Relaxed surfaces of Mn3ZnN (Pm-3m)

Miller indices refer to the conventional cell with roughly a = 3.9 Å. A slab's termination, or an adsorbate's site, needn't be the most stable one. Unless it was free, the lattice is the bulk crystal's, which may come from another functional.

A (100) slab (36 Mn, 12 N and 12 Zn atoms), relaxed in r2SCAN with the first 20 atoms held:
60
Lattice="5.6059 0 0 0 11.09 0 0 0 24.1754" pbc="T T F"
N 2.803 0.092 11.101
Mn 1.378 1.474 11.121
Mn 4.228 1.474 11.121
N 0 2.864 11.101
Mn 1.378 4.254 11.082
Mn 4.228 4.254 11.082
N 2.803 5.637 11.101
Mn 1.378 7.019 11.121
Mn 4.228 7.019 11.121
N 0 8.409 11.101
Mn 1.378 9.799 11.082
Mn 4.228 9.799 11.082
Zn 0 0.093 13.093
Mn 2.803 0.15 13.086
Mn 0 2.867 13.059
Zn 2.803 2.924 13.051
Zn 0 5.638 13.093
Mn 2.803 5.695 13.086
Mn 0 8.412 13.059
Zn 2.803 8.469 13.051
N 2.803 0.021 7
N 2.803 5.566 7
Mn 1.407 1.408 7.145
Mn 4.199 1.408 7.145
N 0 2.804 7.143
Mn 1.407 6.953 7.145
Mn 4.199 6.953 7.145
N 0 8.349 7.143
Mn 1.408 4.183 7.205
Mn 4.198 4.183 7.205
Mn 1.408 9.728 7.205
Mn 4.198 9.728 7.205
Mn 2.803 0.049 9.097
Zn 0 0.084 9.108
Zn 2.803 2.804 9.147
Mn 0 2.863 9.142
Zn 0 5.629 9.108
Mn 2.803 5.594 9.097
Zn 2.803 8.349 9.147
Mn 0 8.408 9.142
N 2.803 0.166 15.039
N 0 2.954 15.012
N 2.803 5.711 15.039
N 0 8.499 15.012
Mn 1.422 1.567 15.058
Mn 4.184 1.567 15.058
Mn 1.425 4.321 15.082
Mn 4.181 4.321 15.082
Mn 1.422 7.112 15.058
Mn 4.184 7.112 15.058
Mn 1.425 9.866 15.082
Mn 4.181 9.866 15.082
Zn 0 0.211 16.872
Zn 2.803 2.936 16.939
Zn 0 5.756 16.872
Zn 2.803 8.481 16.939
Mn 2.803 0.173 17.145
Mn 0 3.008 17.149
Mn 2.803 5.718 17.145
Mn 0 8.553 17.149

A (111) slab (48 Mn, 16 N and 16 Zn atoms, net moment 4.2 μB), relaxed in r2SCAN:
80
Lattice="5.6059 0 0 0 9.7096 0 0 0 32.2897" pbc="T T F"
N 2.803 8.09 7.321
Mn 1.346 2.464 8.238
Mn 4.26 2.464 8.238
Mn 0 4.8 8.218
Zn 2.803 4.829 8.236
Zn 0 0.04 8.27
Mn 1.454 7.309 8.279
Mn 4.152 7.309 8.279
Mn 2.803 9.653 8.273
N 2.803 1.614 9.388
N 0 6.484 9.378
Mn 1.377 0.804 10.503
Mn 4.229 0.804 10.503
Mn 2.803 3.266 10.48
Mn 1.411 5.647 10.493
Mn 4.195 5.647 10.493
Mn 0 8.114 10.515
Zn 0 3.239 10.556
Zn 2.803 8.097 10.579
N 0 0.007 11.649
N 2.803 4.85 11.628
Zn 2.803 1.62 12.738
Zn 0 6.473 12.734
Mn 0 1.594 12.794
Mn 1.427 4.057 12.781
Mn 4.179 4.057 12.781
Mn 2.803 6.441 12.777
Mn 1.375 8.921 12.792
Mn 4.231 8.921 12.792
N 0 3.239 13.895
N 2.803 8.091 13.888
Mn 2.803 0.025 15.01
Mn 1.426 2.416 15.008
Mn 4.18 2.416 15.008
Mn 0 4.884 15.002
Mn 1.379 7.267 15.003
Mn 4.227 7.267 15.003
Zn 0 0.001 15.06
Zn 2.803 4.855 15.054
N 2.803 1.617 16.147
N 0 6.474 16.142
Zn 0 3.236 17.235
Zn 2.803 8.09 17.229
Mn 1.424 0.824 17.287
Mn 4.182 0.824 17.287
Mn 2.803 3.207 17.287
Mn 1.377 5.676 17.282
Mn 4.229 5.676 17.282
Mn 0 8.066 17.28
N 0 0.001 18.402
N 2.803 4.852 18.395
Mn 0 1.651 19.512
Mn 1.376 4.034 19.508
Mn 4.23 4.034 19.508
Mn 2.803 6.497 19.496
Mn 1.428 8.88 19.498
Mn 4.178 8.88 19.498
Zn 2.803 1.618 19.555
Zn 0 6.471 19.552
N 2.803 8.084 20.641
N 0 3.241 20.662
Zn 2.803 4.852 21.734
Zn 0 9.704 21.711
Mn 1.392 2.445 21.796
Mn 4.214 2.445 21.796
Mn 0 4.825 21.81
Mn 1.426 7.287 21.787
Mn 4.18 7.287 21.787
Mn 2.803 9.687 21.774
N 2.803 1.608 22.912
N 0 6.477 22.902
Mn 1.349 0.782 24.011
Mn 4.257 0.782 24.011
Mn 0 8.148 24.017
Zn 2.803 8.051 24.02
Zn 0 3.262 24.054
Mn 2.803 3.292 24.072
Mn 1.457 5.627 24.051
Mn 4.149 5.627 24.051
N 0 0.002 24.969
